Relaxed point defects in ZnHfN2 (Pna21)

Each is one defect in a periodic cell, named by the atoms that it adds and removes. Nearby atoms may have rearranged, and its site needn't be the most stable one. Unless it was free, the lattice is the bulk crystal's, which may come from another functional.

One Zn vacancy (Hf16N32Zn15, net moment 2 μB), relaxed in r2SCAN:
63
Lattice="-5.969 -6.7786 5.2881 11.938 0 0 11.938 13.5572 0" pbc="T T T"
Zn 12.437 7.62 0
Zn 9.454 9.315 0.002
Hf 12.528 10.996 0.002
N 6.437 -2.587 2.038
N 9.409 -0.827 2.036
N 6.416 0.868 2.041
N 9.361 2.542 2.039
N 3.46 2.561 2.049
N 6.444 4.237 2.028
N 12.419 4.23 2.04
N 9.428 5.967 2.022
N 15.394 5.964 2.02
N 12.393 7.642 2.044
N 18.378 7.662 2.03
N 9.409 9.295 2.042
N 15.388 9.313 2.036
N 0.482 -2.58 2.053
N 3.487 -0.824 2.055
N 12.344 0.807 2.174
Zn 8.438 -2.566 2.637
Zn 2.501 -2.541 2.643
Zn -0.537 -0.889 2.615
Zn 5.484 -0.854 2.644
Hf 2.448 0.864 2.563
Hf 8.377 0.859 2.628
Hf 5.42 2.555 2.624
Hf 11.339 2.563 2.557
Zn 14.419 4.249 2.63
Zn 8.438 4.259 2.633
Zn 11.43 5.941 2.64
Zn 5.481 5.986 2.58
Hf 14.362 7.643 2.615
Hf 11.372 9.303 2.642
Hf 8.404 7.629 2.697
Hf 17.341 9.312 2.695
N 2.518 0.842 4.614
N 11.437 2.56 4.608
N 5.429 5.758 4.56
N -3.272 -5.976 4.703
N 2.496 -5.958 4.669
N -0.452 -4.202 4.689
N 5.392 -4.08 4.721
N 2.51 -2.503 4.68
N 8.507 -2.533 4.675
N -0.461 -0.839 4.663
N 5.511 -0.828 4.689
N 8.464 0.821 4.681
N 5.508 2.572 4.688
N 8.503 4.225 4.678
N 14.458 4.243 4.687
N 11.529 5.894 4.687
Zn 0.496 -5.936 5.277
Zn -2.475 -4.233 5.28
Zn 3.459 -4.222 5.275
Hf 0.557 -2.515 5.258
Hf 6.526 -2.515 5.271
Hf 9.505 -0.856 5.254
Hf 3.541 -0.836 5.252
Zn 12.455 0.872 5.25
Zn 9.47 2.531 5.275
Hf 12.492 4.205 5.266
Hf 9.559 5.894 5.281
Hf 15.44 5.918 5.272
